Relaxed structures from a DFT study of an adlayer of SiF on Mo(321)

They can include metastable forms and reference structures, such as a clean host or a free molecule. Learned potentials proposed many of the starting structures, and made any amorphous part.

A slab (FMo66Si), relaxed in rev-vdW-DF2 with the first 30 atoms held:
68
Lattice="9.9571 0 0 -1.9914 11.1768 0 0 0 25" pbc="T T F"
Mo 0 0 6
Mo 7.966 1.863 6
Mo 5.974 3.726 6
Mo 3.983 5.588 6
Mo 1.991 7.451 6
Mo 0 9.314 6
Mo 2.987 0.532 6.841
Mo 0.996 2.395 6.841
Mo 8.961 4.258 6.841
Mo 6.97 6.121 6.841
Mo 4.978 7.983 6.841
Mo 2.987 9.846 6.841
Mo 5.974 1.065 7.683
Mo 3.983 2.927 7.683
Mo 1.991 4.79 7.683
Mo 0 6.653 7.683
Mo 7.966 8.516 7.683
Mo 5.974 10.379 7.683
Mo 8.961 1.597 8.525
Mo 6.97 3.46 8.525
Mo 4.978 5.322 8.525
Mo 2.987 7.185 8.525
Mo 0.996 9.048 8.525
Mo -0.996 10.911 8.525
Mo 3.983 0.266 9.366
Mo 1.991 2.129 9.366
Mo 0 3.992 9.366
Mo 7.966 5.854 9.366
Mo 5.974 7.717 9.366
Mo 3.983 9.58 9.366
Mo 6.987 0.792 10.22
Mo 4.994 2.657 10.234
Mo 3.011 4.51 10.217
Mo 1.008 6.379 10.192
Mo -0.976 8.238 10.218
Mo 6.987 10.111 10.212
Mo 0.036 1.307 11.072
Mo 8.007 3.167 11.072
Mo 6.013 5.03 11.076
Mo 4.027 6.888 11.058
Mo 2.033 8.765 11.067
Mo 0.041 10.625 11.063
Mo 3.026 1.835 11.916
Mo 1.036 3.698 11.903
Mo -0.973 5.569 11.903
Mo 7.023 7.444 11.884
Mo 5.017 9.284 11.919
Mo 3.02 11.144 11.918
Mo 1.968 6.128 12.68
Mo 7.976 0.526 12.772
Mo 6.008 2.375 12.791
Mo 0.003 7.995 12.754
Mo 7.979 9.852 12.774
Mo 4.035 4.236 12.861
Mo 0.941 1.049 13.481
Mo 8.954 2.959 13.497
Mo 6.982 4.805 13.49
Mo 4.976 6.661 13.508
Mo 2.954 8.504 13.53
Mo 0.968 10.383 13.484
Mo 3.938 1.558 14.239
Mo 1.982 3.432 14.243
Mo 0.045 5.337 14.24
Mo 7.959 7.17 14.204
Mo 5.946 9.027 14.23
Mo 3.96 10.877 14.225
Si 3.045 5.752 14.927
F 3.043 6.025 16.535

A slab (FMo66Si), relaxed in rev-vdW-DF2 with the first 30 atoms held:
68
Lattice="9.9571 0 0 -1.9914 11.1768 0 0 0 25" pbc="T T F"
Mo 0 0 6
Mo 7.966 1.863 6
Mo 5.974 3.726 6
Mo 3.983 5.588 6
Mo 1.991 7.451 6
Mo 0 9.314 6
Mo 2.987 0.532 6.841
Mo 0.996 2.395 6.841
Mo 8.961 4.258 6.841
Mo 6.97 6.121 6.841
Mo 4.978 7.983 6.841
Mo 2.987 9.846 6.841
Mo 5.974 1.065 7.683
Mo 3.983 2.927 7.683
Mo 1.991 4.79 7.683
Mo 0 6.653 7.683
Mo 7.966 8.516 7.683
Mo 5.974 10.379 7.683
Mo 8.961 1.597 8.525
Mo 6.97 3.46 8.525
Mo 4.978 5.322 8.525
Mo 2.987 7.185 8.525
Mo 0.996 9.048 8.525
Mo -0.996 10.911 8.525
Mo 3.983 0.266 9.366
Mo 1.991 2.129 9.366
Mo 0 3.992 9.366
Mo 7.966 5.854 9.366
Mo 5.974 7.717 9.366
Mo 3.983 9.58 9.366
Mo 6.989 0.792 10.215
Mo 4.994 2.65 10.212
Mo 3.008 4.519 10.212
Mo 1.016 6.376 10.221
Mo -0.974 8.246 10.22
Mo 6.994 10.103 10.217
Mo 7.99 3.175 11.028
Mo 0.037 1.3 11.073
Mo 6.015 5.031 11.066
Mo 4.02 6.9 11.07
Mo 2.028 8.758 11.071
Mo 0.028 10.63 11.086
Mo 3.027 1.84 11.9
Mo 1.033 3.704 11.896
Mo -0.964 5.571 11.901
Mo 7.017 7.432 11.907
Mo 5.021 9.292 11.905
Mo 3.021 11.149 11.905
Mo 4.05 4.262 12.746
Mo 7.983 0.51 12.752
Mo 5.997 2.376 12.754
Mo 2.012 6.106 12.779
Mo 0.03 7.948 12.784
Mo 7.989 9.836 12.79
Mo 8.904 2.946 13.471
Mo 6.963 4.821 13.482
Mo 4.954 6.687 13.487
Mo 2.952 8.532 13.489
Mo 0.961 10.406 13.486
Mo 0.957 1.091 13.587
Mo 3.958 1.594 14.226
Mo 2.045 3.458 14.221
Mo 7.963 7.144 14.235
Mo 5.953 9.012 14.226
Mo 3.961 10.872 14.208
Mo -0.027 5.257 14.29
Si 0.162 2.746 15.62
F -0.27 2.391 17.141

A slab (F4Mo66Si4), relaxed in rev-vdW-DF2 with the first 30 atoms held:
74
Lattice="9.9571 0 0 -1.9914 11.1768 0 0 0 25" pbc="T T F"
Mo 0 0 6
Mo 7.966 1.863 6
Mo 5.974 3.726 6
Mo 3.983 5.588 6
Mo 1.991 7.451 6
Mo 0 9.314 6
Mo 2.987 0.532 6.841
Mo 0.996 2.395 6.841
Mo 8.961 4.258 6.841
Mo 6.97 6.121 6.841
Mo 4.978 7.983 6.841
Mo 2.987 9.846 6.841
Mo 5.974 1.065 7.683
Mo 3.983 2.927 7.683
Mo 1.991 4.79 7.683
Mo 0 6.653 7.683
Mo 7.966 8.516 7.683
Mo 5.974 10.379 7.683
Mo 8.961 1.597 8.525
Mo 6.97 3.46 8.525
Mo 4.978 5.322 8.525
Mo 2.987 7.185 8.525
Mo 0.996 9.048 8.525
Mo -0.996 10.911 8.525
Mo 3.983 0.266 9.366
Mo 1.991 2.129 9.366
Mo 0 3.992 9.366
Mo 7.966 5.854 9.366
Mo 5.974 7.717 9.366
Mo 3.983 9.58 9.366
Mo 6.988 0.789 10.212
Mo 4.977 2.664 10.192
Mo 2.991 4.527 10.212
Mo 1.013 6.377 10.212
Mo -0.998 8.252 10.193
Mo 6.974 10.115 10.212
Mo 0.042 1.322 11.08
Mo 8.019 3.179 11.065
Mo 6.022 5.051 11.053
Mo 4.025 6.91 11.081
Mo 2.045 8.768 11.065
Mo 0.048 10.639 11.053
Mo 3 1.824 11.917
Mo 1.043 3.704 11.907
Mo -0.945 5.55 11.909
Mo 6.983 7.412 11.917
Mo 5.026 9.293 11.907
Mo 3.037 11.139 11.909
Mo 5.943 2.402 12.61
Mo -0.031 7.99 12.61
Mo 3.962 4.29 12.711
Mo 7.945 9.878 12.711
Mo 7.98 0.559 12.839
Mo 2.006 6.147 12.839
Mo 8.943 2.906 13.533
Mo 2.968 8.494 13.533
Mo 1.051 1.076 13.555
Mo 6.977 4.719 13.606
Mo 5.034 6.665 13.555
Mo 1.003 10.308 13.606
Mo -0.015 5.346 14.247
Mo 3.968 10.935 14.247
Mo 4.105 1.674 14.298
Mo 1.995 3.436 14.255
Mo 8.087 7.262 14.298
Mo 5.979 9.024 14.255
Si 6.836 2.258 15.034
Si 0.863 7.845 15.034
Si 4.921 4.045 15.058
Si -1.053 9.632 15.058
F 4.579 4.694 16.514
F -1.393 10.283 16.514
F 7.234 2.159 16.609
F 1.26 7.746 16.608

A slab (F4Mo66Si4), relaxed in rev-vdW-DF2 with the first 30 atoms held:
74
Lattice="9.9571 0 0 -1.9914 11.1768 0 0 0 25" pbc="T T F"
Mo 0 0 6
Mo 7.966 1.863 6
Mo 5.974 3.726 6
Mo 3.983 5.588 6
Mo 1.991 7.451 6
Mo 0 9.314 6
Mo 2.987 0.532 6.841
Mo 0.996 2.395 6.841
Mo 8.961 4.258 6.841
Mo 6.97 6.121 6.841
Mo 4.978 7.983 6.841
Mo 2.987 9.846 6.841
Mo 5.974 1.065 7.683
Mo 3.983 2.927 7.683
Mo 1.991 4.79 7.683
Mo 0 6.653 7.683
Mo 7.966 8.516 7.683
Mo 5.974 10.379 7.683
Mo 8.961 1.597 8.525
Mo 6.97 3.46 8.525
Mo 4.978 5.322 8.525
Mo 2.987 7.185 8.525
Mo 0.996 9.048 8.525
Mo -0.996 10.911 8.525
Mo 3.983 0.266 9.366
Mo 1.991 2.129 9.366
Mo 0 3.992 9.366
Mo 7.966 5.854 9.366
Mo 5.974 7.717 9.366
Mo 3.983 9.58 9.366
Mo 6.98 0.796 10.182
Mo 4.973 2.66 10.191
Mo 2.982 4.538 10.198
Mo 1.004 6.387 10.221
Mo -0.987 8.252 10.218
Mo 6.992 10.094 10.219
Mo 6.019 5.044 11.039
Mo 0.047 1.312 11.062
Mo 8.016 3.191 11.072
Mo 4.025 6.908 11.072
Mo 2.041 8.757 11.076
Mo 0.051 10.636 11.088
Mo 3.027 1.855 11.87
Mo 1.034 3.695 11.916
Mo -0.95 5.545 11.924
Mo 6.996 7.396 11.937
Mo 5.043 9.293 11.89
Mo 3.01 11.139 11.926
Mo 5.955 2.403 12.611
Mo 7.955 0.541 12.68
Mo 3.955 4.282 12.699
Mo -0.025 8.012 12.727
Mo 2.004 6.127 12.834
Mo 7.99 9.86 12.849
Mo 1.054 1.087 13.52
Mo 4.978 6.611 13.518
Mo 3.023 8.517 13.529
Mo 8.888 2.842 13.619
Mo 6.95 4.724 13.626
Mo 1.052 10.375 13.561
Mo -0.032 5.303 14.238
Mo 5.977 9.028 14.229
Mo 4.105 1.677 14.282
Mo 1.961 3.447 14.26
Mo 7.975 7.194 14.272
Mo 4.054 11.005 14.269
Si 9.114 0.183 14.949
Si 1.102 7.625 14.945
Si 6.614 2.472 15.149
Si 4.803 4.139 15.082
F 4.376 4.842 16.49
F 9.19 0.203 16.568
F 1.063 7.843 16.553
F 7.069 2.342 16.707

A slab (F4Mo66Si4), relaxed in rev-vdW-DF2 with the first 30 atoms held:
74
Lattice="9.9571 0 0 -1.9914 11.1768 0 0 0 25" pbc="T T F"
Mo 0 0 6
Mo 7.966 1.863 6
Mo 5.974 3.726 6
Mo 3.983 5.588 6
Mo 1.991 7.451 6
Mo 0 9.314 6
Mo 2.987 0.532 6.841
Mo 0.996 2.395 6.841
Mo 8.961 4.258 6.841
Mo 6.97 6.121 6.841
Mo 4.978 7.983 6.841
Mo 2.987 9.846 6.841
Mo 5.974 1.065 7.683
Mo 3.983 2.927 7.683
Mo 1.991 4.79 7.683
Mo 0 6.653 7.683
Mo 7.966 8.516 7.683
Mo 5.974 10.379 7.683
Mo 8.961 1.597 8.525
Mo 6.97 3.46 8.525
Mo 4.978 5.322 8.525
Mo 2.987 7.185 8.525
Mo 0.996 9.048 8.525
Mo -0.996 10.911 8.525
Mo 3.983 0.266 9.366
Mo 1.991 2.129 9.366
Mo 0 3.992 9.366
Mo 7.966 5.854 9.366
Mo 5.974 7.717 9.366
Mo 3.983 9.58 9.366
Mo 6.975 0.787 10.187
Mo 4.971 2.669 10.182
Mo 2.982 4.53 10.191
Mo 1.006 6.392 10.249
Mo -0.97 8.236 10.225
Mo 6.985 10.103 10.202
Mo 6.015 5.049 11.042
Mo 0.045 1.329 11.059
Mo 8.014 3.19 11.056
Mo 4.032 6.906 11.077
Mo 2.036 8.765 11.098
Mo 0.057 10.629 11.078
Mo 3.022 1.851 11.877
Mo 1.029 3.684 11.928
Mo -0.952 5.536 11.937
Mo 7.017 7.389 11.935
Mo 5 9.278 11.907
Mo 3.033 11.161 11.886
Mo 5.956 2.404 12.613
Mo 7.961 0.542 12.658
Mo 3.943 4.286 12.68
Mo 7.951 9.853 12.659
Mo 1.993 6.141 12.781
Mo 0.042 7.995 12.886
Mo 4.984 6.626 13.532
Mo 3.051 8.526 13.514
Mo 1.056 10.419 13.536
Mo 1.021 1.041 13.613
Mo 8.9 2.863 13.633
Mo 6.915 4.686 13.609
Mo -0.051 5.268 14.249
Mo 4.095 1.686 14.285
Mo 1.975 3.446 14.256
Mo 7.956 7.168 14.269
Mo 6.081 9.092 14.266
Mo 4.08 11.018 14.257
Si -0.922 9.551 14.974
Si 8.923 0.323 15.054
Si 4.781 4.158 15.071
Si 6.612 2.463 15.177
F 4.353 4.853 16.483
F -0.705 9.573 16.582
F 8.998 0.522 16.662
F 6.948 2.501 16.769

A slab (F4Mo66Si4), relaxed in rev-vdW-DF2 with the first 30 atoms held:
74
Lattice="9.9571 0 0 -1.9914 11.1768 0 0 0 25" pbc="T T F"
Mo 0 0 6
Mo 7.966 1.863 6
Mo 5.974 3.726 6
Mo 3.983 5.588 6
Mo 1.991 7.451 6
Mo 0 9.314 6
Mo 2.987 0.532 6.841
Mo 0.996 2.395 6.841
Mo 8.961 4.258 6.841
Mo 6.97 6.121 6.841
Mo 4.978 7.983 6.841
Mo 2.987 9.846 6.841
Mo 5.974 1.065 7.683
Mo 3.983 2.927 7.683
Mo 1.991 4.79 7.683
Mo 0 6.653 7.683
Mo 7.966 8.516 7.683
Mo 5.974 10.379 7.683
Mo 8.961 1.597 8.525
Mo 6.97 3.46 8.525
Mo 4.978 5.322 8.525
Mo 2.987 7.185 8.525
Mo 0.996 9.048 8.525
Mo -0.996 10.911 8.525
Mo 3.983 0.266 9.366
Mo 1.991 2.129 9.366
Mo 0 3.992 9.366
Mo 7.966 5.854 9.366
Mo 5.974 7.717 9.366
Mo 3.983 9.58 9.366
Mo 6.975 0.802 10.203
Mo 4.987 2.641 10.204
Mo 2.988 4.532 10.2
Mo 1.003 6.376 10.216
Mo -0.996 8.265 10.212
Mo 6.987 10.107 10.223
Mo 7.99 3.175 11.037
Mo 2.031 8.76 11.05
Mo 0.049 1.306 11.068
Mo 6.024 5.032 11.053
Mo 4.02 6.923 11.06
Mo 0.032 10.647 11.095
Mo 3.036 1.844 11.897
Mo 1.016 3.706 11.901
Mo -0.951 5.565 11.891
Mo 7.001 7.42 11.915
Mo 5.033 9.291 11.887
Mo 3.009 11.141 11.916
Mo 4.011 4.307 12.643
Mo 7.94 0.544 12.712
Mo -0.032 7.99 12.717
Mo 5.988 2.399 12.822
Mo 1.997 6.127 12.82
Mo 7.973 9.858 12.849
Mo 8.924 2.889 13.514
Mo 6.991 4.816 13.524
Mo 4.969 6.623 13.531
Mo 2.993 8.518 13.508
Mo 0.977 10.327 13.531
Mo 1.027 1.093 13.63
Mo 3.994 1.576 14.243
Mo 2.143 3.515 14.249
Mo 5.951 8.983 14.215
Mo 3.962 10.903 14.248
Mo -0.024 5.288 14.308
Mo 7.99 7.152 14.287
Si 9.026 0.18 14.93
Si 4.998 3.899 14.93
Si 1.083 7.604 14.942
Si 0.275 2.922 15.672
F 8.867 0.115 16.546
F 5.101 4.243 16.514
F 1.075 7.879 16.542
F -0.13 2.693 17.212

A slab (F6Mo66Si6), relaxed in rev-vdW-DF2 with the first 30 atoms held:
78
Lattice="9.9571 0 0 -1.9914 11.1768 0 0 0 25" pbc="T T F"
Mo 0 0 6
Mo 7.966 1.863 6
Mo 5.974 3.726 6
Mo 3.983 5.588 6
Mo 1.991 7.451 6
Mo 0 9.314 6
Mo 2.987 0.532 6.841
Mo 0.996 2.395 6.841
Mo 8.961 4.258 6.841
Mo 6.97 6.121 6.841
Mo 4.978 7.983 6.841
Mo 2.987 9.846 6.841
Mo 5.974 1.065 7.683
Mo 3.983 2.927 7.683
Mo 1.991 4.79 7.683
Mo 0 6.653 7.683
Mo 7.966 8.516 7.683
Mo 5.974 10.379 7.683
Mo 8.961 1.597 8.525
Mo 6.97 3.46 8.525
Mo 4.978 5.322 8.525
Mo 2.987 7.185 8.525
Mo 0.996 9.048 8.525
Mo -0.996 10.911 8.525
Mo 3.983 0.266 9.366
Mo 1.991 2.129 9.366
Mo 0 3.992 9.366
Mo 7.966 5.854 9.366
Mo 5.974 7.717 9.366
Mo 3.983 9.58 9.366
Mo 6.968 0.797 10.196
Mo 4.977 2.66 10.195
Mo 2.985 4.523 10.195
Mo 0.994 6.386 10.196
Mo -0.998 8.248 10.195
Mo 6.968 10.111 10.195
Mo 0.054 1.331 11.067
Mo 8.02 3.194 11.067
Mo 6.028 5.057 11.068
Mo 4.037 6.92 11.067
Mo 2.046 8.783 11.067
Mo 0.054 10.646 11.067
Mo 3.024 1.806 11.914
Mo 1.032 3.669 11.915
Mo -0.959 5.532 11.914
Mo 7.007 7.395 11.914
Mo 5.015 9.257 11.915
Mo 3.024 11.12 11.914
Mo 7.953 0.545 12.646
Mo 5.961 2.409 12.647
Mo 3.97 4.271 12.647
Mo 1.978 6.134 12.646
Mo -0.013 7.997 12.646
Mo 7.952 9.859 12.646
Mo 1 1.014 13.642
Mo 8.966 2.878 13.642
Mo 6.975 4.742 13.642
Mo 4.983 6.603 13.643
Mo 2.992 8.466 13.642
Mo 1 10.33 13.641
Mo 4.094 1.661 14.276
Mo 2.103 3.524 14.276
Mo 0.11 5.39 14.276
Mo 8.077 7.25 14.275
Mo 6.087 9.113 14.276
Mo 4.093 10.978 14.276
Si 8.773 0.495 15.131
Si 6.782 2.359 15.13
Si 4.793 4.219 15.129
Si 2.799 6.082 15.13
Si 0.808 7.947 15.13
Si -1.184 9.81 15.13
F 8.846 0.699 16.736
F 6.853 2.562 16.736
F 4.863 4.421 16.734
F 2.871 6.285 16.735
F 0.881 8.149 16.735
F -1.109 10.011 16.735

A slab (F6Mo66Si6), relaxed in rev-vdW-DF2 with the first 30 atoms held:
78
Lattice="9.9571 0 0 -1.9914 11.1768 0 0 0 25" pbc="T T F"
Mo 0 0 6
Mo 7.966 1.863 6
Mo 5.974 3.726 6
Mo 3.983 5.588 6
Mo 1.991 7.451 6
Mo 0 9.314 6
Mo 2.987 0.532 6.841
Mo 0.996 2.395 6.841
Mo 8.961 4.258 6.841
Mo 6.97 6.121 6.841
Mo 4.978 7.983 6.841
Mo 2.987 9.846 6.841
Mo 5.974 1.065 7.683
Mo 3.983 2.927 7.683
Mo 1.991 4.79 7.683
Mo 0 6.653 7.683
Mo 7.966 8.516 7.683
Mo 5.974 10.379 7.683
Mo 8.961 1.597 8.525
Mo 6.97 3.46 8.525
Mo 4.978 5.322 8.525
Mo 2.987 7.185 8.525
Mo 0.996 9.048 8.525
Mo -0.996 10.911 8.525
Mo 3.983 0.266 9.366
Mo 1.991 2.129 9.366
Mo 0 3.992 9.366
Mo 7.966 5.854 9.366
Mo 5.974 7.717 9.366
Mo 3.983 9.58 9.366
Mo 6.959 0.812 10.193
Mo 4.976 2.678 10.209
Mo 3.001 4.523 10.232
Mo 1.012 6.364 10.196
Mo -0.988 8.245 10.186
Mo 6.969 10.114 10.182
Mo 0.045 10.653 11.046
Mo 0.046 1.331 11.063
Mo 8.009 3.193 11.066
Mo 6.016 5.05 11.082
Mo 4.023 6.901 11.051
Mo 2.06 8.776 11.082
Mo 3.022 1.8 11.929
Mo 1.044 3.672 11.932
Mo -0.964 5.533 11.94
Mo 7.014 7.442 11.861
Mo 5.017 9.282 11.904
Mo 3.022 11.154 11.89
Mo 7.946 0.524 12.626
Mo 0.025 8.011 12.572
Mo 5.946 2.423 12.702
Mo 7.961 9.851 12.662
Mo 3.994 4.247 12.822
Mo 1.996 6.149 12.759
Mo 0.91 0.958 13.627
Mo 8.933 2.835 13.64
Mo 7.051 4.782 13.606
Mo 5.03 6.669 13.556
Mo 3.024 8.535 13.6
Mo 1.004 10.356 13.625
Mo 1.98 3.399 14.228
Mo 3.969 1.563 14.266
Mo 0.031 5.391 14.274
Mo 8.133 7.294 14.306
Mo 6.083 9.15 14.348
Mo 4.11 10.969 14.296
Si 3.241 5.679 14.974
Si 0.768 7.93 15.041
Si 6.756 2.339 15.089
Si -1.087 9.705 15.134
Si 8.571 0.631 15.207
Si 6.259 6.547 15.669
F 6.291 2.928 16.533
F 3.126 5.646 16.584
F 1.281 7.901 16.582
F -1.047 10.049 16.717
F 8.863 0.704 16.802
F 5.922 6.274 17.21

A slab (F6Mo66Si6), relaxed in rev-vdW-DF2 with the first 30 atoms held:
78
Lattice="9.9571 0 0 -1.9914 11.1768 0 0 0 25" pbc="T T F"
Mo 0 0 6
Mo 7.966 1.863 6
Mo 5.974 3.726 6
Mo 3.983 5.588 6
Mo 1.991 7.451 6
Mo 0 9.314 6
Mo 2.987 0.532 6.841
Mo 0.996 2.395 6.841
Mo 8.961 4.258 6.841
Mo 6.97 6.121 6.841
Mo 4.978 7.983 6.841
Mo 2.987 9.846 6.841
Mo 5.974 1.065 7.683
Mo 3.983 2.927 7.683
Mo 1.991 4.79 7.683
Mo 0 6.653 7.683
Mo 7.966 8.516 7.683
Mo 5.974 10.379 7.683
Mo 8.961 1.597 8.525
Mo 6.97 3.46 8.525
Mo 4.978 5.322 8.525
Mo 2.987 7.185 8.525
Mo 0.996 9.048 8.525
Mo -0.996 10.911 8.525
Mo 3.983 0.266 9.366
Mo 1.991 2.129 9.366
Mo 0 3.992 9.366
Mo 7.966 5.854 9.366
Mo 5.974 7.717 9.366
Mo 3.983 9.58 9.366
Mo 6.99 0.787 10.217
Mo 4.988 2.649 10.184
Mo 2.985 4.532 10.187
Mo 0.991 6.403 10.209
Mo -0.987 8.256 10.222
Mo 6.975 10.113 10.215
Mo 8.002 3.186 11.033
Mo 0.033 10.632 11.041
Mo 0.05 1.323 11.083
Mo 6.025 5.051 11.074
Mo 4.018 6.922 11.057
Mo 2.026 8.778 11.07
Mo 3.018 1.83 11.92
Mo 1.036 3.723 11.857
Mo -0.96 5.556 11.91
Mo 7.017 7.412 11.923
Mo 5.008 9.253 11.933
Mo 3.041 11.161 11.881
Mo 3.997 4.265 12.585
Mo 5.982 2.409 12.713
Mo 1.962 6.146 12.71
Mo 7.947 9.876 12.737
Mo 8.028 0.547 12.787
Mo 0.001 7.965 12.814
Mo 8.995 2.944 13.549
Mo 0.988 10.37 13.535
Mo 1.06 1.083 13.604
Mo 6.908 4.741 13.59
Mo 4.952 6.601 13.627
Mo 3.007 8.466 13.585
Mo 7.961 7.134 14.241
Mo 4.038 10.895 14.23
Mo 4.066 1.682 14.341
Mo 2.175 3.553 14.31
Mo -0.039 5.295 14.317
Mo 5.967 9.072 14.268
Si 7.147 1.969 14.98
Si -0.873 9.517 14.956
Si 4.625 4.327 15.131
Si 2.816 6.026 15.097
Si 0.31 2.723 15.656
Si 2.182 10.244 15.662
F 2.4 6.63 16.549
F 7.125 2.137 16.586
F -1.083 9.635 16.558
F 5.155 4.269 16.665
F -0.017 2.393 17.19
F 1.816 9.935 17.191

A slab (F8Mo66Si8), relaxed in rev-vdW-DF2 with the first 30 atoms held:
82
Lattice="9.9571 0 0 -1.9914 11.1768 0 0 0 25" pbc="T T F"
Mo 0 0 6
Mo 7.966 1.863 6
Mo 5.974 3.726 6
Mo 3.983 5.588 6
Mo 1.991 7.451 6
Mo 0 9.314 6
Mo 2.987 0.532 6.841
Mo 0.996 2.395 6.841
Mo 8.961 4.258 6.841
Mo 6.97 6.121 6.841
Mo 4.978 7.983 6.841
Mo 2.987 9.846 6.841
Mo 5.974 1.065 7.683
Mo 3.983 2.927 7.683
Mo 1.991 4.79 7.683
Mo 0 6.653 7.683
Mo 7.966 8.516 7.683
Mo 5.974 10.379 7.683
Mo 8.961 1.597 8.525
Mo 6.97 3.46 8.525
Mo 4.978 5.322 8.525
Mo 2.987 7.185 8.525
Mo 0.996 9.048 8.525
Mo -0.996 10.911 8.525
Mo 3.983 0.266 9.366
Mo 1.991 2.129 9.366
Mo 0 3.992 9.366
Mo 7.966 5.854 9.366
Mo 5.974 7.717 9.366
Mo 3.983 9.58 9.366
Mo 6.969 0.796 10.18
Mo 4.97 2.667 10.195
Mo 2.983 4.535 10.199
Mo 0.999 6.375 10.216
Mo -0.981 8.241 10.195
Mo 6.979 10.11 10.202
Mo 2.024 8.768 11.027
Mo 0.03 1.345 11.07
Mo 7.998 3.193 11.055
Mo 6.018 5.05 11.082
Mo 4.011 6.921 11.055
Mo 0.052 10.666 11.084
Mo 3.014 1.834 11.885
Mo 1.022 3.67 11.912
Mo -0.959 5.54 11.935
Mo 6.998 7.397 11.915
Mo 5.015 9.296 11.855
Mo 3.025 11.136 11.897
Mo 5.956 2.376 12.627
Mo 7.979 9.861 12.596
Mo 7.963 0.508 12.694
Mo 3.988 4.29 12.66
Mo 0.062 8.026 12.692
Mo 2.005 6.107 12.806
Mo 3.022 8.525 13.547
Mo 4.986 6.656 13.584
Mo 1.021 10.419 13.583
Mo 0.993 1.045 13.733
Mo 8.806 2.864 13.66
Mo 6.898 4.765 13.739
Mo 2.057 3.451 14.236
Mo 4.102 1.62 14.289
Mo -0.013 5.27 14.299
Mo 8.122 7.245 14.263
Mo 4.079 10.967 14.345
Mo 6.119 9.068 14.371
Si 1.188 7.519 14.967
Si -1.167 9.766 15.032
Si 8.828 0.263 15.124
Si 4.686 4.128 15.074
Si 6.561 2.468 15.205
Si 0.232 2.942 15.747
Si 4.132 8.457 15.705
Si 6.331 6.734 15.769
F 4.154 4.642 16.523
F 1.118 7.589 16.577
F -0.759 9.749 16.599
F 8.76 0.521 16.725
F 6.819 2.516 16.806
F 3.765 8.255 17.248
F -0.048 2.905 17.318
F 6.135 6.394 17.32

A slab (F8Mo66Si8), relaxed in rev-vdW-DF2 with the first 30 atoms held:
82
Lattice="9.9571 0 0 -1.9914 11.1768 0 0 0 25" pbc="T T F"
Mo 0 0 6
Mo 7.966 1.863 6
Mo 5.974 3.726 6
Mo 3.983 5.588 6
Mo 1.991 7.451 6
Mo 0 9.314 6
Mo 2.987 0.532 6.841
Mo 0.996 2.395 6.841
Mo 8.961 4.258 6.841
Mo 6.97 6.121 6.841
Mo 4.978 7.983 6.841
Mo 2.987 9.846 6.841
Mo 5.974 1.065 7.683
Mo 3.983 2.927 7.683
Mo 1.991 4.79 7.683
Mo 0 6.653 7.683
Mo 7.966 8.516 7.683
Mo 5.974 10.379 7.683
Mo 8.961 1.597 8.525
Mo 6.97 3.46 8.525
Mo 4.978 5.322 8.525
Mo 2.987 7.185 8.525
Mo 0.996 9.048 8.525
Mo -0.996 10.911 8.525
Mo 3.983 0.266 9.366
Mo 1.991 2.129 9.366
Mo 0 3.992 9.366
Mo 7.966 5.854 9.366
Mo 5.974 7.717 9.366
Mo 3.983 9.58 9.366
Mo 6.972 0.813 10.206
Mo 4.995 2.65 10.22
Mo 2.996 4.5 10.187
Mo 0.995 6.368 10.182
Mo -0.997 8.258 10.185
Mo 6.962 10.124 10.203
Mo 6.018 5.051 11.047
Mo 4.02 6.925 11.011
Mo 2.026 8.786 11.047
Mo 0.034 1.331 11.089
Mo 7.992 3.199 11.083
Mo 0.03 10.663 11.084
Mo 3.029 1.805 11.928
Mo 1.016 3.681 11.919
Mo -0.967 5.579 11.889
Mo 7.004 7.417 11.888
Mo 5.004 9.277 11.878
Mo 3.021 11.115 11.914
Mo 2.033 6.138 12.585
Mo 0.038 7.964 12.618
Mo 7.94 9.821 12.649
Mo 7.941 0.54 12.704
Mo 4.049 4.298 12.655
Mo 5.999 2.374 12.829
Mo 8.979 2.941 13.617
Mo 6.982 4.806 13.631
Mo 4.963 6.676 13.575
Mo 2.962 8.517 13.604
Mo 0.884 10.278 13.624
Mo 0.934 1.017 13.75
Mo 3.955 1.5 14.241
Mo 2.192 3.533 14.251
Mo 3.959 10.825 14.259
Mo 0.195 5.384 14.383
Mo 8.177 7.303 14.412
Mo 6.099 9.102 14.364
Si 5.057 3.715 14.98
Si 2.875 6.024 15.034
Si 8.678 0.378 15.095
Si 0.865 7.86 15.117
Si -1.379 9.925 15.243
Si 6.15 6.721 15.709
Si 0.442 2.962 15.76
Si 8.204 4.855 15.768
F 8.096 0.94 16.507
F 5.115 3.845 16.591
F 3.049 6.075 16.642
F 0.996 8.17 16.7
F -1.082 10.051 16.833
F 0.206 2.628 17.305
F 7.915 4.485 17.298
F 5.809 6.574 17.261
